Relaxed structures: Pmc21 AlInN2(010) [wurtzite (10-10)] on Pnna BiTaO4(010)

3 cells of AlInN2(010) on 2 of BiTaO4(010), with [001] along [100]; the film is strained by +5.0% and +0.6% in the plane and −1.6% along its normal. The learned potential PET-MAD placed the film on the substrate, for up to three pairs of terminations. DFT then relaxed up to 6 Å on each side of the interface, with the rest of the substrate held and the rest of the film rigid, and the same atoms of each slab alone.

The interface (24 Al, 16 Bi, 24 In, 48 N, 64 O and 16 Ta atoms), relaxed in r2SCAN+rVV10:
192
Lattice="0 5.6338 0 -9.9259 0 0 0 0 60.48" pbc="T T F"
Bi -6.349 4.12 7.855
Bi -1.386 4.12 7.855
O -5.574 2.3 8.439
O -0.611 2.3 8.439
O -9.625 4.998 8.581
O -4.662 4.998 8.581
O -7.481 0.697 9.687
O -2.518 0.697 9.687
O -7.349 3.676 9.663
O -2.386 3.676 9.663
Ta -6.215 1.939 10.239
Ta -1.252 1.939 10.239
Ta -8.792 4.866 10.323
Ta -3.829 4.866 10.323
O -4.986 0.692 11.002
O -0.023 0.692 11.002
O -9.87 3.455 10.954
O -4.907 3.455 10.954
O -7.054 2.343 12.007
O -2.091 2.343 12.007
O -7.905 5.131 12.107
O -2.942 5.131 12.107
Bi -8.566 1.409 13.204
Bi -3.603 1.409 13.204
Bi -6.323 4.225 13.204
Bi -1.36 4.225 13.204
O -7.006 0.492 14.347
O -2.043 0.492 14.347
O -7.883 3.309 14.347
O -2.92 3.309 14.347
O -9.891 2.023 15.498
O -4.928 2.023 15.498
O -4.998 4.84 15.498
O -0.035 4.84 15.498
Ta -6.204 0.765 16.142
Ta -1.241 0.765 16.142
Ta -8.685 3.582 16.142
Ta -3.722 3.582 16.142
O -7.48 2.023 16.788
O -2.517 2.023 16.788
O -7.409 4.84 16.788
O -2.446 4.84 16.788
O -5.401 0.492 17.938
O -0.438 0.492 17.938
O -9.488 3.309 17.938
O -4.525 3.309 17.938
Bi -8.805 1.409 19.081
Bi -3.842 1.409 19.081
Bi -6.084 4.225 19.081
Bi -1.121 4.225 19.081
O -5.401 2.325 20.225
O -0.438 2.325 20.225
O -9.488 5.142 20.225
O -4.525 5.142 20.225
O -7.48 0.793 21.375
O -2.517 0.793 21.375
O -7.409 3.61 21.375
O -2.446 3.61 21.375
Ta -6.204 2.052 22.02
Ta -1.241 2.052 22.02
Ta -8.685 4.869 22.02
Ta -3.722 4.869 22.02
O -9.891 0.793 22.665
O -4.928 0.793 22.665
O -4.998 3.61 22.665
O -0.035 3.61 22.665
O -7.006 2.325 23.816
O -2.043 2.325 23.816
O -7.883 5.142 23.816
O -2.92 5.142 23.816
Bi -8.566 1.409 24.959
Bi -3.603 1.409 24.959
Bi -6.323 4.225 24.959
Bi -1.36 4.225 24.959
O -1.912 0.552 25.979
O -6.958 0.522 26.078
O -7.915 3.35 26.136
O -3.034 3.363 26.063
O -0.243 4.53 27.264
O -9.654 1.768 27.413
O -4.772 1.775 27.415
O -5.292 4.529 27.363
Ta -1.165 0.612 27.84
Ta -8.667 3.518 27.946
Ta -3.752 3.509 27.902
Ta -6.197 0.631 27.973
O -2.304 2.104 28.329
O -2.759 5.026 28.261
O -7.318 2.124 28.518
O -7.745 5.04 28.503
O -0.724 0.254 29.683
O -5.524 0.374 29.753
O -9.299 3.217 29.936
O -4.07 3.192 29.932
Bi -3.527 1.03 30.087
Bi -8.772 1.127 30.29
In -0.182 3.775 31.915
In -3.574 3.737 32.015
In -6.841 3.734 32.234
N -6.894 1.645 32.286
N -3.522 1.59 32.294
N -0.126 1.618 32.255
Al -5.225 1.041 32.987
Al -1.806 1.012 32.961
N -1.857 4.669 32.966
N -8.515 4.737 33.095
N -5.169 4.721 33.084
Al -8.476 1.072 33.158
N -5.173 1.906 34.704
N -1.849 1.882 34.668
Al -1.857 3.813 34.742
N -8.488 1.921 34.82
Al -8.508 3.842 34.828
Al -5.157 3.834 34.815
N -6.826 4.417 35.631
N -3.497 4.407 35.614
N -0.236 4.416 35.626
In -3.509 1.014 35.711
In -6.804 1.011 35.756
In -0.237 1.003 35.757
In -6.827 3.834 37.737
In -3.518 3.834 37.737
In -0.21 3.834 37.737
N -6.826 1.591 37.815
N -3.517 1.591 37.815
N -0.208 1.591 37.815
Al -8.48 1.03 38.654
Al -5.172 1.03 38.654
Al -1.863 1.03 38.654
N -8.482 4.731 38.797
N -5.173 4.731 38.797
N -1.864 4.731 38.797
N -8.481 1.913 40.335
N -5.173 1.913 40.335
N -1.864 1.913 40.335
Al -8.481 3.846 40.478
Al -5.172 3.846 40.478
Al -1.864 3.846 40.478
N -6.827 4.409 41.316
N -3.518 4.409 41.316
N -0.209 4.409 41.316
In -6.827 1.017 41.394
In -3.518 1.017 41.394
In -0.209 1.017 41.394
In -6.827 3.834 43.41
In -3.518 3.834 43.41
In -0.21 3.834 43.41
N -6.826 1.591 43.487
N -3.517 1.591 43.487
N -0.208 1.591 43.487
Al -8.48 1.03 44.326
Al -5.172 1.03 44.326
Al -1.863 1.03 44.326
N -8.482 4.731 44.469
N -5.173 4.731 44.469
N -1.864 4.731 44.469
N -8.481 1.913 46.008
N -5.173 1.913 46.008
N -1.864 1.913 46.008
Al -8.481 3.846 46.15
Al -5.172 3.846 46.15
Al -1.864 3.846 46.15
N -6.827 4.409 46.989
N -3.518 4.409 46.989
N -0.209 4.409 46.989
In -6.827 1.017 47.066
In -3.518 1.017 47.066
In -0.209 1.017 47.066
In -6.827 3.85 49.087
In -3.519 3.85 49.087
In -0.21 3.85 49.087
N -6.827 1.603 49.153
N -3.519 1.603 49.153
N -0.21 1.603 49.153
Al -8.481 1.014 49.932
Al -5.173 1.014 49.932
Al -1.864 1.014 49.932
N -8.483 4.724 50.14
N -5.174 4.724 50.14
N -1.865 4.724 50.14
N -8.484 1.867 51.685
N -5.175 1.867 51.685
N -1.866 1.867 51.685
Al -8.481 3.811 51.901
Al -5.172 3.811 51.901
Al -1.864 3.811 51.901
In -6.829 0.76 52.446
In -3.521 0.76 52.446
In -0.212 0.76 52.446
N -6.828 4.348 52.629
N -3.519 4.348 52.629
N -0.21 4.348 52.629

The strained slab of Pmc21 AlInN2(010) [wurtzite (10-10)] alone (24 Al, 24 In and 48 N atoms), relaxed in r2SCAN+rVV10:
96
Lattice="0 5.6338 0 -9.9259 0 0 0 0 33.6" pbc="T T F"
N -6.828 1.538 6.573
N -3.519 1.538 6.573
N -0.211 1.537 6.573
In -6.828 3.593 6.731
In -3.519 3.593 6.731
In -0.211 3.593 6.731
Al -8.482 1.002 7.291
Al -5.173 1.002 7.291
Al -1.865 1.002 7.291
N -8.482 4.687 7.513
N -5.174 4.687 7.513
N -1.865 4.687 7.513
N -8.482 1.902 9.066
N -5.173 1.902 9.066
N -1.865 1.902 9.066
Al -8.482 3.826 9.257
Al -5.174 3.826 9.257
Al -1.865 3.826 9.257
N -6.828 4.414 10.047
N -3.519 4.414 10.047
N -0.211 4.414 10.047
In -6.828 1.025 10.104
In -3.519 1.025 10.104
In -0.211 1.025 10.104
In -6.828 3.825 12.136
In -3.519 3.825 12.136
In -0.211 3.825 12.136
N -6.827 1.582 12.213
N -3.518 1.582 12.213
N -0.209 1.582 12.213
Al -8.481 1.021 13.052
Al -5.172 1.021 13.052
Al -1.864 1.021 13.052
N -8.482 4.722 13.195
N -5.173 4.722 13.195
N -1.865 4.722 13.195
N -8.482 1.904 14.734
N -5.173 1.904 14.734
N -1.865 1.904 14.734
Al -8.482 3.837 14.876
Al -5.173 3.837 14.876
Al -1.864 3.837 14.876
N -6.827 4.4 15.715
N -3.519 4.4 15.715
N -0.21 4.4 15.715
In -6.827 1.008 15.793
In -3.519 1.008 15.793
In -0.21 1.008 15.793
In -6.828 3.825 17.808
In -3.519 3.825 17.808
In -0.211 3.825 17.808
N -6.827 1.582 17.886
N -3.518 1.582 17.886
N -0.209 1.582 17.886
Al -8.481 1.021 18.724
Al -5.172 1.021 18.724
Al -1.864 1.021 18.724
N -8.482 4.722 18.867
N -5.173 4.722 18.867
N -1.865 4.722 18.867
N -8.482 1.904 20.406
N -5.173 1.904 20.406
N -1.865 1.904 20.406
Al -8.482 3.837 20.549
Al -5.173 3.837 20.549
Al -1.864 3.837 20.549
N -6.827 4.4 21.387
N -3.519 4.4 21.387
N -0.21 4.4 21.387
In -6.827 1.008 21.465
In -3.519 1.008 21.465
In -0.21 1.008 21.465
In -6.828 3.842 23.485
In -3.52 3.842 23.485
In -0.211 3.842 23.485
N -6.828 1.594 23.551
N -3.519 1.594 23.551
N -0.211 1.594 23.551
Al -8.482 1.006 24.33
Al -5.173 1.006 24.33
Al -1.865 1.006 24.33
N -8.483 4.715 24.538
N -5.175 4.715 24.538
N -1.866 4.715 24.538
N -8.484 1.858 26.084
N -5.176 1.858 26.084
N -1.867 1.858 26.084
Al -8.482 3.803 26.299
Al -5.173 3.803 26.299
Al -1.864 3.803 26.299
In -6.83 0.751 26.844
In -3.521 0.751 26.844
In -0.213 0.751 26.844
N -6.828 4.339 27.028
N -3.52 4.339 27.028
N -0.211 4.339 27.028
